Relaxed structures from a DFT study of Cl substituting for Si at the coincidence interface of tetragonal MoSi2(110) with Ti(0001)

They can include metastable forms and reference structures, such as a clean host or a free molecule. Learned potentials proposed many of the starting structures, and made any amorphous part.

A slab (ClMo24Si47Ti36, net moment 8.8 μB), relaxed in r2SCAN with the first 21 atoms held:
108
Lattice="9.0347 0 0 4.4959 7.8367 0 0 0 33.43" pbc="T T F"
Ti 10.516 4.363 13.016
Ti 2.945 1.771 13.257
Ti 9.066 1.794 13.306
Ti 4.446 4.381 13.315
Ti 7.566 4.384 13.306
Ti 8.995 6.923 13.257
Ti 12.007 6.926 13.315
Ti 5.987 1.74 13.469
Ti 5.987 6.973 13.479
Si 1.507 1.672 15.484
Si 3.769 3 15.485
Si 8.193 3.018 15.507
Si 3.794 5.703 15.51
Si 8.194 5.725 15.484
Si 10.472 7.026 15.485
Mo 10.506 4.357 15.568
Mo 3.746 0.442 15.699
Mo 8.253 0.444 15.681
Mo 5.991 4.351 15.681
Si 5.982 1.737 15.907
Si 6.004 6.983 15.912
Cl 1.466 0.856 4.739
Ti 6.015 0.014 6.533
Ti 10.53 2.669 6.457
Ti 6 5.204 6.549
Ti 7.534 7.835 6.484
Ti 13.478 7.826 6.535
Ti 4.529 2.638 6.632
Ti 7.471 2.647 6.563
Ti 8.99 5.238 6.62
Ti 12.026 5.249 6.551
Ti 2.943 1.722 8.671
Ti 6.038 1.703 8.742
Ti 9.018 1.781 8.661
Ti 7.432 4.329 8.734
Ti 10.55 4.323 8.677
Ti 4.503 4.403 8.719
Ti 6.015 6.954 8.693
Ti 9.008 7.045 8.705
Ti 11.97 6.985 8.713
Ti 10.516 2.589 10.981
Ti 3.026 5.257 11.007
Ti 8.986 5.25 10.965
Ti 6.021 0.053 11.1
Ti 4.536 2.614 11.075
Ti 7.487 2.593 11.112
Ti 5.997 5.304 11.107
Ti 4.543 7.832 11.071
Ti 7.438 7.818 11.066
Si 9.394 3.713 17.792
Si 11.622 5.004 17.795
Si 4.845 1.079 17.949
Si 9.388 1.1 17.866
Mo 2.608 2.402 17.858
Mo 7.15 2.414 17.919
Si 4.857 3.709 17.865
Si 7.124 5.008 17.866
Mo 4.833 6.304 17.919
Mo 9.375 6.316 17.858
Si 7.139 7.64 17.949
Si 11.629 7.617 17.864
Mo 8.261 0.44 20.143
Si 1.489 1.76 20.132
Si 3.72 3.052 20.134
Mo 5.99 4.359 20.145
Mo 10.51 4.358 20.129
Si 8.261 5.665 20.13
Si 10.495 6.959 20.131
Mo 3.743 0.442 20.161
Si 6.015 1.755 20.164
Si 8.256 3.054 20.154
Si 3.727 5.665 20.155
Si 5.969 6.963 20.165
Si 4.867 1.092 22.414
Si 9.381 1.09 22.402
Mo 2.604 2.397 22.406
Mo 7.126 2.409 22.399
Si 4.87 3.71 22.412
Si 9.387 3.708 22.411
Si 7.11 5.006 22.407
Si 11.627 5.006 22.399
Mo 4.859 6.31 22.399
Mo 9.37 6.316 22.385
Si 7.111 7.625 22.426
Si 11.643 7.631 22.423
Mo 3.75 0.437 24.638
Mo 8.236 0.426 24.604
Mo 5.989 4.358 24.649
Mo 10.509 4.367 24.635
Si 1.476 1.744 24.729
Si 6.018 1.76 24.697
Si 3.71 3.038 24.696
Si 8.261 3.017 24.723
Si 3.748 5.674 24.696
Si 8.25 5.667 24.665
Si 5.954 6.994 24.724
Si 10.496 6.968 24.659
Mo 9.394 6.329 26.792
Si 4.859 1.061 26.898
Mo 2.596 2.393 26.856
Mo 7.126 2.427 26.869
Si 4.874 3.711 26.883
Si 9.396 3.764 26.933
Si 7.145 5.027 26.896
Si 11.602 5.018 26.897
Mo 4.879 6.304 26.869
Si 7.169 7.607 26.935
Si 11.65 7.636 26.859

A slab (ClMo24Si47Ti36, net moment 10 μB), relaxed in r2SCAN with the first 21 atoms held:
108
Lattice="9.0347 0 0 4.4959 7.8367 0 0 0 33.43" pbc="T T F"
Ti 10.516 4.363 13.016
Ti 2.945 1.771 13.257
Ti 9.066 1.794 13.306
Ti 4.446 4.381 13.315
Ti 7.566 4.384 13.306
Ti 8.995 6.923 13.257
Ti 12.007 6.926 13.315
Ti 5.987 1.74 13.469
Ti 5.987 6.973 13.479
Si 1.507 1.672 15.484
Si 3.769 3 15.485
Si 8.193 3.018 15.507
Si 3.794 5.703 15.51
Si 8.194 5.725 15.484
Si 10.472 7.026 15.485
Mo 10.506 4.357 15.568
Mo 3.746 0.442 15.699
Mo 8.253 0.444 15.681
Mo 5.991 4.351 15.681
Si 5.982 1.737 15.907
Si 6.004 6.983 15.912
Ti 3 0.008 6.526
Ti 6.012 0.014 6.542
Ti 9.028 0.012 6.545
Ti 4.505 2.623 6.54
Ti 7.512 2.621 6.524
Ti 5.999 5.237 6.546
Ti 9.003 5.242 6.55
Ti 12.033 5.239 6.521
Ti 10.521 2.613 6.551
Ti 3.014 1.729 8.688
Ti 8.979 1.746 8.697
Ti 6.015 1.757 8.712
Ti 7.484 4.332 8.694
Ti 4.492 4.356 8.692
Ti 10.531 4.373 8.663
Ti 5.995 6.978 8.716
Ti 8.993 7.001 8.691
Ti 12.01 6.977 8.688
Ti 1.487 2.594 10.978
Ti 8.982 5.247 10.979
Ti 3.027 5.26 11.001
Ti 6.027 0.05 11.085
Ti 4.539 2.612 11.085
Ti 7.479 2.606 11.107
Ti 6.004 5.293 11.096
Ti 4.537 7.821 11.097
Ti 7.44 7.816 11.077
Si 9.394 3.713 17.793
Si 11.622 5.003 17.795
Si 4.845 1.079 17.949
Si 9.388 1.1 17.866
Mo 2.608 2.402 17.859
Mo 7.15 2.414 17.919
Si 4.857 3.709 17.864
Si 7.124 5.008 17.865
Mo 4.833 6.304 17.919
Mo 9.376 6.316 17.858
Si 7.139 7.64 17.95
Si 11.629 7.617 17.864
Mo 8.262 0.44 20.143
Si 1.488 1.759 20.133
Si 3.719 3.051 20.134
Mo 5.99 4.358 20.145
Mo 10.509 4.358 20.13
Si 8.26 5.664 20.127
Si 10.496 6.959 20.13
Mo 3.743 0.441 20.162
Si 6.015 1.755 20.164
Si 8.257 3.053 20.154
Si 3.728 5.665 20.156
Si 5.969 6.963 20.166
Si 4.867 1.094 22.415
Si 9.381 1.09 22.411
Mo 2.603 2.396 22.405
Mo 7.129 2.402 22.399
Si 4.871 3.71 22.409
Si 9.386 3.706 22.409
Si 7.11 5.006 22.403
Si 11.628 5.004 22.399
Mo 4.856 6.316 22.402
Mo 9.371 6.316 22.384
Si 7.109 7.625 22.428
Si 11.646 7.634 22.422
Mo 3.751 0.436 24.641
Mo 8.237 0.422 24.629
Mo 5.995 4.357 24.631
Mo 10.508 4.366 24.633
Si 10.487 6.957 24.623
Si 1.465 1.74 24.74
Si 6.009 1.769 24.701
Si 3.71 3.037 24.683
Si 8.259 3.021 24.732
Si 3.757 5.66 24.703
Si 8.253 5.669 24.663
Si 5.958 6.986 24.74
Mo 2.6 2.401 26.842
Mo 9.4 6.331 26.789
Si 11.601 7.652 26.8
Si 4.833 1.084 26.917
Mo 7.086 2.47 26.872
Si 4.86 3.72 26.861
Si 9.399 3.749 26.938
Si 7.145 5.046 26.867
Si 11.592 4.99 26.882
Mo 4.876 6.283 26.901
Si 7.171 7.634 26.948
Cl 12.842 7.782 28.749

A slab (Mo24Si48Ti36, net moment 10.1 μB), relaxed in r2SCAN with the first 21 atoms held:
108
Lattice="9.0347 0 0 4.4959 7.8367 0 0 0 33.43" pbc="T T F"
Ti 10.516 4.363 13.016
Ti 2.945 1.771 13.257
Ti 9.066 1.794 13.306
Ti 4.446 4.381 13.315
Ti 7.566 4.384 13.306
Ti 8.995 6.923 13.257
Ti 12.007 6.926 13.315
Ti 5.987 1.74 13.469
Ti 5.987 6.973 13.479
Si 1.507 1.672 15.484
Si 3.769 3 15.485
Si 8.193 3.018 15.507
Si 3.794 5.703 15.51
Si 8.194 5.725 15.484
Si 10.472 7.026 15.485
Mo 10.506 4.357 15.568
Mo 3.746 0.442 15.699
Mo 8.253 0.444 15.681
Mo 5.991 4.351 15.681
Si 5.982 1.737 15.907
Si 6.004 6.983 15.912
Ti 3.001 0.01 6.529
Ti 6.018 0.011 6.509
Ti 7.513 2.624 6.526
Ti 10.527 2.613 6.513
Ti 6.003 5.233 6.518
Ti 12.033 5.242 6.525
Ti 9.027 0.008 6.581
Ti 4.505 2.619 6.582
Ti 9 5.239 6.595
Ti 2.971 1.728 8.691
Ti 6.039 1.72 8.714
Ti 9.004 1.779 8.694
Ti 7.446 4.329 8.704
Ti 10.554 4.333 8.665
Ti 4.511 4.391 8.693
Ti 6.017 6.943 8.718
Ti 9.018 7.039 8.695
Ti 11.974 6.979 8.696
Ti 10.519 2.593 10.988
Ti 8.986 5.248 10.964
Ti 3.028 5.257 11.002
Ti 6.026 0.052 11.09
Ti 4.541 2.614 11.076
Ti 7.481 2.602 11.108
Ti 6 5.292 11.103
Ti 4.54 7.824 11.087
Ti 7.44 7.813 11.079
Si 9.394 3.714 17.79
Si 11.621 5.004 17.791
Si 4.844 1.079 17.946
Si 9.386 1.1 17.863
Mo 2.607 2.403 17.864
Mo 7.149 2.414 17.922
Si 4.858 3.71 17.862
Si 7.123 5.008 17.863
Mo 4.833 6.305 17.922
Mo 9.376 6.316 17.864
Si 7.14 7.641 17.948
Si 11.629 7.618 17.862
Si 1.489 1.761 20.129
Si 3.719 3.053 20.129
Mo 10.508 4.36 20.135
Si 8.262 5.666 20.13
Si 10.492 6.958 20.129
Mo 3.743 0.442 20.165
Mo 8.26 0.441 20.151
Si 6.013 1.756 20.161
Si 8.255 3.055 20.151
Mo 5.99 4.36 20.151
Si 3.726 5.664 20.152
Si 5.968 6.963 20.161
Si 4.864 1.092 22.416
Si 9.379 1.091 22.405
Mo 2.608 2.401 22.405
Mo 7.128 2.402 22.409
Si 4.869 3.712 22.405
Si 9.392 3.714 22.402
Si 7.111 5.008 22.405
Si 11.623 5.006 22.401
Mo 4.853 6.318 22.41
Mo 9.373 6.319 22.405
Si 7.116 7.628 22.416
Si 11.635 7.629 22.405
Mo 3.742 0.442 24.655
Mo 8.259 0.442 24.653
Si 1.496 1.758 24.689
Si 6.014 1.758 24.692
Si 3.718 3.045 24.688
Si 8.237 3.045 24.69
Mo 5.99 4.36 24.652
Mo 10.507 4.36 24.653
Si 3.743 5.675 24.69
Si 8.261 5.676 24.689
Si 5.965 6.962 24.692
Si 10.484 6.963 24.689
Mo 2.607 2.401 26.845
Mo 7.124 2.402 26.847
Mo 4.855 6.318 26.847
Mo 9.372 6.319 26.846
Si 4.842 1.079 26.925
Si 9.358 1.078 26.924
Si 4.889 3.723 26.922
Si 9.408 3.723 26.924
Si 7.089 4.997 26.923
Si 11.606 4.997 26.923
Si 7.138 7.642 26.925
Si 11.656 7.642 26.923
